Relaxed point defects in In2WN4 (R-3)

Each is one defect in a periodic cell, named by the atoms that it adds and removes. Nearby atoms may have rearranged, and its site needn't be the most stable one. Unless it was free, the lattice is the bulk crystal's, which may come from another functional.

One interstitial Cu atom (CuIn24N48W12), relaxed in r2SCAN with the lattice free:
85
Lattice="0.0103 8.8992 6.8788 -7.7143 -4.4538 6.8727 0.021 -0.0027 20.6399" pbc="T T T"
N -0.101 2.893 2.579
In -1.285 2.896 4.338
In -3.179 0.299 6.001
N -0.287 2.788 6.214
N -2.565 1.361 7.732
W -1.374 2.79 7.736
N -2.457 4.316 7.745
In -1.764 6.305 7.749
N -5.54 -2.788 7.896
N -0.377 2.721 9.294
W -5.981 -1.881 9.449
N -5.207 -0.181 9.433
In -3.141 0.229 9.446
N -2.444 7.374 9.476
N -5.165 3.298 9.64
N -5.452 -2.809 10.984
In -1.382 2.798 11.161
W -4.617 4.206 11.18
N -2.759 4.388 11.185
In -1.871 6.302 11.223
N -2.565 1.035 11.325
N -5.167 3.365 12.731
In -5.867 -1.889 12.862
N -4.978 0.028 12.884
W -3.12 0.214 12.89
In -6.37 1.606 12.88
N -0.107 2.853 12.874
N -2.298 7.242 13.088
N -2.575 1.147 14.416
N -5.264 -2.93 14.615
In -1.32 2.877 14.633
In -4.595 4.196 14.605
N -2.525 4.61 14.619
W -1.762 6.315 14.62
N -7.355 1.708 14.759
N -2.202 7.208 16.18
In -5.969 -1.871 16.316
N -5.283 0.119 16.324
In -3.176 0.304 16.281
W -6.36 1.647 16.318
N -5.168 3.073 16.325
N -0.307 2.813 16.51
N -7.454 1.665 17.838
N -2.546 1.375 18.008
W -1.366 2.813 18.053
In -4.559 4.138 18.061
N -2.454 4.324 18.063
In -1.794 6.324 18.071
N -5.556 -2.816 18.193
N -5.192 -0.161 19.632
N -0.367 2.728 19.612
W -6.003 -1.934 19.737
In -3.006 0.238 19.709
In -6.449 1.645 19.696
N -2.465 7.37 19.793
N -5.139 3.319 19.947
N -5.493 -2.847 21.289
Cu -5.065 -0.059 21.474
N -7.633 1.575 21.477
In -1.339 2.843 21.505
W -4.598 4.232 21.489
N -2.741 4.414 21.5
In -1.837 6.331 21.533
N -2.487 1.025 21.674
N -5.145 3.38 23.044
In -5.925 -1.973 23.236
W -3.035 0.222 23.249
In -6.42 1.685 23.243
N -4.974 0.036 23.323
N -2.267 7.252 23.412
N -2.506 1.131 24.773
In -4.56 4.181 24.925
N -2.501 4.607 24.937
W -1.726 6.306 24.932
N -5.254 -2.949 24.967
N -7.381 1.726 25.115
N -2.17 7.19 26.503
N -5.268 0.126 26.635
N -5.152 3.072 26.646
In -5.95 -1.868 26.671
W -6.351 1.65 26.655
N -7.416 1.657 28.19
In -4.538 4.105 28.398
In -6.393 1.551 30.059
N -7.609 1.541 31.8
